Relaxed structures: Cc Ga2Se3(010) on I-42d ZnGeP2(110)

1 cell of Ga2Se3(010) on 1 of ZnGeP2(110), with [100] along [1-11]; the film is strained by −1.1% and −1.5% in the plane and +1.1% along its normal. The learned potential PET-MAD placed the film on the substrate, for up to three pairs of terminations. DFT then relaxed up to 6 Å on each side of the interface, with the rest of the substrate held and the rest of the film rigid, and the same atoms of each slab alone.

The interface (16 Ga, 12 Ge, 24 P, 24 Se and 12 Zn atoms), relaxed in r2SCAN+rVV10:
88
Lattice="6.5786 0 0 -2.093 6.2368 0 0 0 60.48" pbc="T T F"
P 3.183 2.4 7.66
P -1.108 5.587 7.898
Ge 3.02 0.316 8.384
Zn 5.2 3.268 8.364
Zn 2.287 3.079 9.796
Ge 6.547 0.007 9.887
P 0.045 2.339 9.947
P 2.269 5.442 9.889
P 3.331 2.358 11.831
Ge -1.044 3.129 11.844
P -1.039 5.459 11.821
Zn 1.181 6.234 11.851
P 0.047 2.352 13.741
Zn 0 0 13.757
Ge 2.243 3.118 13.757
P 2.271 5.444 13.773
Ge 3.289 0 15.677
P 3.317 2.326 15.661
Zn -1.046 3.118 15.677
P -1 5.47 15.693
Ge 0 0 17.598
P 0.028 2.326 17.614
Zn 2.243 3.118 17.598
P 2.29 5.47 17.582
Zn 3.289 0 19.518
P 3.336 2.352 19.535
Ge -1.046 3.118 19.518
P -1.018 5.444 19.502
Zn 0 0 21.439
P 0.047 2.352 21.423
Ge 2.243 3.118 21.439
P 2.271 5.444 21.455
P 3.317 2.326 23.343
Ge 3.289 0 23.36
Zn -1.046 3.118 23.36
P -1 5.47 23.376
Ge 0.004 0.006 25.28
P 0.021 2.333 25.302
Zn 2.236 3.115 25.275
P 2.295 5.467 25.259
Zn 3.277 0.003 27.175
P 3.348 2.346 27.21
Ge -1.023 3.109 27.242
P -1.018 5.446 27.189
Zn 6.536 0.113 29.045
Ge 2.116 3.164 28.991
P 2.274 5.459 29.106
P -0.053 2.452 29.247
Se 3.383 2.359 30.984
Ga 1.123 6.144 30.974
Se -1.104 5.294 31.106
Se -0.103 2.426 32.918
Ga 6.532 0.008 33.018
Ga 2.261 3.092 33.018
Se 2.122 5.522 33.144
Se 3.177 2.214 34.989
Ga 5.331 3.09 34.98
Se -0.948 5.514 35.026
Se 0.106 2.397 36.897
Se 2.131 5.348 36.92
Ga 4.292 6.214 36.952
Se 3.198 2.415 38.807
Ga -1.04 3.103 38.938
Ga 1.202 6.22 38.883
Se -1.14 5.534 39.016
Se -0.112 2.232 40.901
Ga 2.05 3.094 40.868
Se 2.348 5.514 40.925
Se 3.396 2.397 42.792
Se -1.159 5.348 42.815
Ga 1.002 6.214 42.847
Se -0.091 2.415 44.702
Ga 2.249 3.103 44.833
Ga -2.088 6.22 44.778
Se 2.149 5.534 44.911
Se 3.177 2.232 46.796
Ga 5.34 3.094 46.763
Se -0.941 5.514 46.82
Se 0.104 2.391 48.684
Se 2.117 5.378 48.701
Ga 4.293 6.196 48.758
Se 3.204 2.4 50.504
Ga 5.507 3.128 50.704
Ga 1.262 6.197 50.733
Se -1.124 5.544 50.807
Ga 1.858 3.41 52.217
Se -0.088 2.246 52.667
Se 2.233 5.594 52.823

The strained slab of Cc Ga2Se3(010) alone (16 Ga and 24 Se atoms), relaxed in r2SCAN+rVV10:
40
Lattice="6.5786 0 0 -2.093 6.2368 0 0 0 35.84" pbc="T T F"
Se 3.281 2.491 6.958
Se -1.138 5.379 7.102
Ga 2.898 0.305 7.558
Se -0.075 2.443 8.969
Ga 2.312 3.099 9.049
Ga 6.553 0.028 9.065
Se 2.157 5.535 9.27
Ga 5.341 3.094 11.019
Se 3.166 2.274 11.079
Se -0.947 5.525 11.088
Se 0.102 2.408 12.956
Se 2.127 5.36 12.979
Ga 4.287 6.225 13.011
Se 3.194 2.426 14.866
Ga 1.198 6.232 14.942
Ga -1.044 3.115 14.997
Se -1.144 5.546 15.075
Ga 2.046 3.106 16.927
Se -0.116 2.244 16.96
Se 2.344 5.526 16.984
Se 3.392 2.408 18.851
Se -1.163 5.36 18.874
Ga 0.998 6.225 18.907
Se -0.095 2.426 20.761
Ga -2.092 6.232 20.837
Ga 2.245 3.115 20.892
Se 2.145 5.546 20.97
Ga 5.336 3.106 22.822
Se 3.173 2.244 22.855
Se -0.945 5.526 22.879
Se 0.1 2.403 24.743
Se 2.113 5.39 24.76
Ga 4.289 6.208 24.817
Se 3.2 2.412 26.563
Ga 5.503 3.14 26.763
Ga 1.258 6.209 26.792
Se -1.128 5.556 26.866
Ga 1.854 3.422 28.276
Se -0.092 2.258 28.726
Se 2.229 5.606 28.882
